Relaxed point defects in NaSn2 (C2/m)

Each is one defect in a periodic cell, named by the atoms that it adds and removes. Nearby atoms may have rearranged, and its site needn't be the most stable one. Unless it was free, the lattice is the bulk crystal's, which may come from another functional.

Sn in place of one Na atom (Na23Sn49, charge +3), relaxed in r2SCAN:
72
Lattice="6.7841 -10.4002 0.0047 6.7841 10.4002 0.0047 -3.394 0 15.0807" pbc="T T T"
Sn 6.795 -8.671 0.017
Na 6.772 1.734 0.009
Na 6.784 5.231 0.031
Na 6.764 8.741 0.034
Na 3.41 -3.469 1.287
Na 10.181 -0.008 1.393
Na 3.342 3.475 1.393
Sn 4.76 0 1.643
Sn 8.855 3.409 1.651
Sn 4.799 6.998 1.725
Sn 8.719 -3.577 1.765
Sn 4.964 -7.14 1.914
Sn 1.875 0.232 1.956
Sn 5.253 -2 3.698
Sn 8.12 -1.55 3.741
Sn 8.238 1.465 3.721
Sn 5.394 1.966 3.698
Sn 5.466 4.961 3.687
Sn 8.326 5.443 3.67
Sn 5.517 -4.926 3.792
Sn 1.285 -1.991 3.773
Sn 5.221 8.89 3.833
Sn 8.356 -5.424 3.907
Sn 5.386 -9.009 4.008
Sn 1.43 2.06 4.053
Sn 3.464 -5.414 5.818
Sn 3.309 -1.534 5.837
Sn 10.069 -2.021 5.932
Sn 3.549 1.472 5.939
Sn 10.082 1.993 5.921
Sn 3.572 5.411 5.946
Na 6.568 -0.053 6.314
Na 6.583 6.927 6.292
Na 6.472 -6.891 6.398
Na 6.888 3.424 6.561
Na 6.99 -3.483 6.665
Na 0.232 0.001 6.653
Na 3.242 -3.488 8.452
Na 9.896 0.004 8.455
Na 3.294 3.435 8.549
Na 3.694 -6.89 8.709
Na 3.572 -0.046 8.814
Na 3.598 6.93 8.802
Sn 0.129 -2.017 9.165
Sn 6.618 1.487 9.182
Sn 0.113 2.01 9.186
Sn 6.597 5.412 9.155
Sn 6.68 -5.399 9.306
Sn 6.83 -1.524 9.282
Sn 4.797 -8.999 11.075
Sn 8.74 2.077 11.065
Sn 1.816 -5.407 11.195
Sn 4.942 8.902 11.232
Sn 4.64 -4.925 11.339
Sn 8.887 -1.966 11.31
Sn 4.915 -1.991 11.44
Sn 2.042 -1.546 11.376
Sn 1.947 1.475 11.41
Sn 4.775 1.994 11.428
Sn 4.699 4.989 11.398
Sn 1.832 5.472 11.429
Sn 5.231 -7.154 13.181
Sn 8.321 0.241 13.154
Sn 1.405 -3.565 13.342
Sn 5.325 7.029 13.367
Sn 5.442 0.032 13.472
Sn 1.327 3.44 13.456
Na -0.033 -0.033 13.721
Na 6.823 3.496 13.706
Na 6.775 -3.476 13.819
Na 3.379 -5.254 15.064
Na 3.397 -1.791 15.061

Sn in place of one Na atom (Na23Sn49, charge -1), relaxed in r2SCAN:
72
Lattice="6.7841 -10.4002 0.0047 6.7841 10.4002 0.0047 -3.394 0 15.0807" pbc="T T T"
Na 3.392 -3.47 1.339
Na 10.143 -0.002 1.327
Na 3.372 3.459 1.335
Sn 4.855 -6.937 1.745
Sn 4.807 6.923 1.731
Sn 8.715 -3.469 1.787
Sn 1.948 0 1.774
Sn 4.826 -0.012 1.809
Sn 8.756 3.437 1.763
Sn 5.338 -8.933 3.789
Sn 8.215 -5.453 3.826
Sn 5.354 -4.948 3.8
Sn 1.395 -1.973 3.812
Sn 8.207 -1.503 3.845
Sn 8.22 1.486 3.827
Sn 1.395 1.947 3.836
Sn 5.367 1.976 3.833
Sn 5.365 4.937 3.778
Sn 8.211 5.424 3.797
Sn 5.326 8.898 3.783
Sn 5.36 -1.986 3.857
Sn 3.392 -5.426 5.925
Sn 10.191 -1.985 5.944
Sn 10.179 1.967 5.941
Sn 3.419 5.402 5.928
Sn 3.348 -1.495 5.974
Sn 3.382 1.497 5.969
Na 6.502 -6.912 6.284
Na 6.512 6.904 6.286
Na 6.473 0.011 6.353
Na 7.025 -3.458 6.589
Na 0.249 0.002 6.593
Na 7.014 3.465 6.587
Na 10.141 -0.002 8.538
Na 3.086 -3.447 8.559
Na 3.109 3.413 8.559
Na 3.644 -6.942 8.808
Na 3.629 6.93 8.804
Sn -0.171 -1.996 9.108
Sn 3.513 -0.056 9.062
Sn -0.148 1.996 9.111
Sn 6.777 -5.405 9.156
Sn 6.846 -1.468 9.168
Sn 6.838 1.522 9.188
Sn 6.753 5.402 9.172
Sn 4.812 -4.882 11.241
Sn 4.821 -1.923 11.166
Sn 8.819 -1.868 11.236
Sn 1.746 -1.47 11.188
Sn 1.771 1.474 11.208
Sn 4.779 1.922 11.177
Sn 8.823 1.864 11.229
Sn 1.985 -5.547 11.251
Sn 4.806 4.898 11.269
Sn 1.969 5.546 11.253
Sn 4.905 -8.935 11.357
Sn 4.892 8.926 11.366
Sn 1.507 -3.526 13.232
Sn 1.488 3.533 13.241
Sn 5.415 -6.847 13.308
Sn 5.291 -0.004 13.295
Sn 5.429 6.855 13.332
Sn 8.149 0.009 13.363
Na 6.798 -3.372 13.663
Na 6.817 3.346 13.66
Na 0.021 -0.023 13.77
Na 3.431 -8.668 14.995
Na 3.404 8.655 15.006
Na 3.416 -5.205 15.066
Na 3.368 -1.741 15.069
Na 3.36 1.736 15.067
Na 3.422 5.197 15.082

Sn in place of one Na atom (Na23Sn49, charge +2, atomic moments summing to 0.5 μB), relaxed in r2SCAN:
72
Lattice="6.7841 -10.4002 0.0047 6.7841 10.4002 0.0047 -3.394 0 15.0807" pbc="T T T"
Sn 6.794 -8.667 0.03
Na 6.78 5.226 0.026
Na 6.772 8.713 0.035
Na 3.399 -3.46 1.313
Na 10.204 -0.027 1.388
Na 3.334 3.471 1.392
Sn 4.781 0.012 1.667
Sn 8.819 3.426 1.675
Sn 4.809 6.979 1.75
Sn 8.724 -3.559 1.775
Sn 4.927 -7.065 1.886
Sn 1.887 0.133 1.905
Sn 5.292 -1.975 3.727
Sn 8.233 1.466 3.731
Sn 5.389 1.968 3.729
Sn 5.429 4.945 3.727
Sn 8.281 5.427 3.72
Sn 5.456 -4.915 3.816
Sn 1.336 -2.004 3.821
Sn 8.153 -1.533 3.755
Sn 5.27 8.888 3.846
Sn 8.299 -5.431 3.899
Sn 5.379 -8.988 3.955
Sn 1.431 2.027 3.984
Sn 3.427 -5.432 5.857
Sn 10.095 -2.009 5.933
Sn 3.352 -1.514 5.876
Sn 3.514 1.492 5.941
Sn 10.099 1.979 5.919
Sn 3.518 5.411 5.942
Na 6.565 -0.038 6.306
Na 6.583 6.919 6.309
Na 6.473 -6.901 6.372
Na 6.983 -3.476 6.634
Na 0.235 0.003 6.632
Na 6.891 3.434 6.571
Na 3.253 -3.478 8.464
Na 9.895 0.003 8.459
Na 3.302 3.447 8.548
Na 3.689 -6.903 8.725
Na 3.57 -0.035 8.813
Na 3.603 6.93 8.793
Sn 0.11 -2.006 9.164
Sn 6.809 -1.514 9.243
Sn 6.637 1.493 9.175
Sn 0.098 2.001 9.177
Sn 6.627 5.418 9.167
Sn 6.71 -5.409 9.259
Sn 4.803 -8.98 11.114
Sn 8.737 2.042 11.104
Sn 1.852 -5.421 11.204
Sn 4.912 8.906 11.23
Sn 4.679 -4.916 11.303
Sn 8.859 -1.98 11.278
Sn 4.89 -1.974 11.402
Sn 2.018 -1.53 11.367
Sn 1.949 1.481 11.392
Sn 4.78 1.987 11.407
Sn 4.726 4.975 11.389
Sn 1.861 5.451 11.388
Sn 5.234 -7.086 13.204
Sn 8.322 0.167 13.186
Sn 1.414 -3.556 13.337
Sn 5.436 0.02 13.448
Sn 1.333 3.451 13.434
Sn 5.33 7.018 13.358
Na -0.058 -0.026 13.739
Na 6.838 3.483 13.723
Na 6.784 -3.468 13.804
Na 3.386 -5.245 15.073
Na 3.395 -1.783 15.068
Na 3.385 1.735 15.072
